Relaxed structures: Pm-3n V3Si(110) on I-4 BAsO4(100)

1 cell of V3Si(110) on 1 of BAsO4(100), with [001] along [010]; the film is strained by +3.0% and −4.8% in the plane and +1.0% along its normal. The learned potential PET-MAD placed the film on the substrate, for up to three pairs of terminations. DFT then relaxed up to 6 Å on each side of the interface, with the rest of the substrate held and the rest of the film rigid, and the same atoms of each slab alone.

The interface (9 As, 9 B, 36 O, 8 Si and 24 V atoms), relaxed in r2SCAN+rVV10:
86
Lattice="4.4472 0 0 0 6.8046 0 0 0 48" pbc="T T F"
O 2.957 4.058 7.294
O 0.923 5.933 7.986
As 2.28 4.945 8.433
B 0.138 6.535 8.929
O 3.295 6.198 9.178
O 0.7 0.785 9.638
O 1.547 4.258 9.833
O 3.2 2.603 10.115
B 2.213 3.441 10.817
As 4.418 1.728 10.866
O 1.208 2.638 11.549
O 2.947 4.206 11.842
O 3.715 0.8 12.083
O 0.993 6.006 12.349
B 0 0 13.076
As 2.224 5.103 13.076
O 3.455 6.006 13.809
O 0.734 0.798 14.068
O 1.49 4.2 14.307
O 3.216 2.604 14.566
As 0 1.701 15.299
B 2.224 3.402 15.299
O 1.232 2.604 16.033
O 2.957 4.2 16.291
O 3.714 0.798 16.531
O 0.992 6.006 16.789
B 0 0 17.523
As 2.224 5.103 17.523
O 3.455 6.006 18.256
O 0.734 0.798 18.515
O 1.49 4.2 18.755
O 3.216 2.604 19.013
As 0 1.701 19.747
B 2.224 3.402 19.747
O 1.232 2.604 20.48
O 2.957 4.2 20.738
O 3.714 0.798 20.978
O 0.992 6.006 21.236
B 0.004 0.002 21.954
As 2.231 5.11 21.979
O 3.466 6.019 22.694
O 0.754 0.845 22.89
O 1.537 4.259 23.26
O 3.353 2.825 23.496
As 0.072 1.786 24.098
B 2.295 3.491 24.29
O 1.338 2.535 24.893
O 3.72 0.859 25.28
O 2.848 4.225 25.41
O 1.045 6.046 25.407
B 4.368 6.598 25.889
As 1.663 4.765 26.609
O 3.858 6.179 27.079
O 2.636 1.873 27.922
V 2.638 0.107 28.4
V 0.282 5.066 28.514
V 1.499 2.595 29.304
V 3.757 2.584 29.331
V 2.609 5.199 30.106
V 0.41 6.776 30.069
Si 2.622 0.877 30.977
Si 0.396 4.262 30.958
V 0.399 1.757 31.771
V 2.623 3.39 31.761
V 1.523 5.972 32.584
V 3.747 5.971 32.587
V 2.641 1.761 33.433
V 0.42 3.393 33.417
Si 0.415 0.875 34.264
Si 2.639 4.279 34.264
V 0.415 5.155 35.116
V 2.639 6.802 35.117
V 1.526 2.578 35.915
V 3.751 2.576 35.917
V 0.414 0.003 36.743
V 2.637 5.154 36.744
Si 2.637 0.854 37.588
Si 0.413 4.3 37.586
V 0.414 1.832 38.373
V 2.637 3.321 38.375
V 1.523 5.979 39.246
V 3.752 5.979 39.25
V 2.639 1.693 40.104
V 0.414 3.47 40.096
Si 0.416 0.961 40.699
Si 2.639 4.196 40.7

The strained slab of Pm-3n V3Si(110) alone (8 Si and 24 V atoms), relaxed in r2SCAN+rVV10:
32
Lattice="4.4472 0 0 0 6.8046 0 0 0 25.6" pbc="T T F"
V 2.633 0.274 6.712
V 0.412 4.961 6.713
V 1.526 2.616 7.557
V 3.746 2.616 7.557
V 0.411 0.004 8.08
V 2.636 5.228 8.08
Si 2.635 0.897 9.139
Si 0.412 4.334 9.139
V 0.412 1.808 9.943
V 2.636 3.423 9.943
V 1.524 6.018 10.755
V 3.748 6.018 10.754
V 2.636 1.796 11.573
V 0.412 3.435 11.572
Si 0.412 0.914 12.42
Si 2.636 4.318 12.42
V 2.636 0.037 13.273
V 0.412 5.194 13.272
V 1.523 2.617 14.071
V 3.748 2.615 14.073
V 0.411 0.042 14.899
V 2.634 5.193 14.9
Si 2.634 0.893 15.744
Si 0.41 4.34 15.742
V 0.411 1.872 16.529
V 2.635 3.36 16.53
V 1.52 6.018 17.402
V 3.75 6.019 17.405
V 2.637 1.732 18.26
V 0.411 3.509 18.252
Si 0.413 1 18.854
Si 2.636 4.235 18.856

The interface (9 As, 9 B, 36 O, 8 Si and 24 V atoms), relaxed in r2SCAN+rVV10:
86
Lattice="4.4472 0 0 0 6.8046 0 0 0 48" pbc="T T F"
O 2.957 4.058 6.928
O 0.923 5.933 7.62
As 2.28 4.945 8.067
B 0.138 6.535 8.563
O 3.295 6.198 8.812
O 0.7 0.785 9.272
O 1.547 4.258 9.467
O 3.2 2.603 9.749
As 4.418 1.728 10.5
B 2.213 3.441 10.451
O 1.208 2.638 11.183
O 2.947 4.206 11.476
O 3.715 0.8 11.717
O 0.993 6.006 11.983
B 0 0 12.709
As 2.224 5.103 12.709
O 3.455 6.006 13.443
O 0.734 0.798 13.701
O 1.49 4.2 13.941
O 3.216 2.604 14.2
As 0 1.701 14.933
B 2.224 3.402 14.933
O 1.232 2.604 15.667
O 2.957 4.2 15.925
O 3.714 0.798 16.165
O 0.992 6.006 16.423
B 0 0 17.157
As 2.224 5.103 17.157
O 3.455 6.006 17.89
O 0.734 0.798 18.149
O 1.49 4.2 18.388
O 3.216 2.604 18.647
As 0 1.701 19.38
B 2.224 3.402 19.38
O 1.232 2.604 20.114
O 2.957 4.2 20.372
O 3.714 0.798 20.612
O 0.992 6.006 20.87
As 2.217 5.098 21.601
B 4.442 6.798 21.594
O 3.449 6.002 22.321
O 0.726 0.8 22.588
O 1.481 4.197 22.82
O 3.218 2.625 23.113
As 0.009 1.722 23.799
B 2.228 3.446 23.855
O 1.221 2.602 24.567
O 2.876 4.266 24.825
O 3.692 0.77 25.002
O 1.129 6.203 25.424
B 4.299 6.531 25.693
As 2.041 4.847 26.269
O 3.514 5.909 26.66
Si 3.621 2.203 28.168
O 1.4 6.343 28.576
V 3.598 6.402 28.745
V 1.395 1.477 28.774
V 0.204 3.895 29.727
V 2.555 3.894 29.723
V 3.606 1.307 30.503
V 1.379 6.584 30.496
Si 1.381 2.246 31.34
Si 3.603 5.656 31.321
V 3.604 3.14 32.147
V 1.38 4.774 32.123
V 0.262 0.543 32.973
V 2.498 0.544 32.972
V 1.38 3.126 33.802
V 3.602 4.765 33.803
Si 3.603 2.243 34.654
Si 1.379 5.647 34.654
V 1.379 1.367 35.505
V 3.603 6.524 35.507
V 0.271 3.944 36.302
V 2.488 3.943 36.301
V 1.379 6.528 37.126
V 3.602 1.389 37.155
Si 3.602 5.649 37.934
Si 1.378 2.242 37.957
V 1.378 4.691 38.802
V 3.603 3.166 38.913
V 0.279 0.518 39.56
V 2.474 0.514 39.552
V 1.384 3.082 40.396
V 3.604 4.983 40.392
Si 1.379 5.601 41.137

The strained slab of Pm-3n V3Si(110) alone (8 Si and 24 V atoms), relaxed in r2SCAN+rVV10:
32
Lattice="4.4472 0 0 0 6.8046 0 0 0 26.88" pbc="T T F"
Si 3.548 2.377 6.904
V 1.324 1.764 7.641
V 3.545 6.612 7.677
V 0.243 4.03 8.518
V 2.402 4.032 8.515
V 1.323 6.638 9.136
V 3.547 1.383 9.226
Si 1.323 2.309 10.142
Si 3.547 5.721 10.13
V 1.323 4.824 10.936
V 3.547 3.213 10.961
V 0.214 0.601 11.763
V 2.433 0.602 11.763
V 1.324 3.182 12.586
V 3.547 4.82 12.587
Si 3.548 2.298 13.438
Si 1.324 5.702 13.438
V 1.324 1.422 14.289
V 3.548 6.579 14.291
V 0.215 3.999 15.086
V 2.433 3.998 15.085
V 3.546 1.444 15.939
V 1.323 6.583 15.91
Si 1.322 2.297 16.741
Si 3.547 5.704 16.718
V 1.323 4.746 17.586
V 3.547 3.221 17.697
V 0.224 0.574 18.344
V 2.419 0.569 18.337
V 1.329 3.137 19.18
V 3.548 5.038 19.176
Si 1.324 5.656 19.921
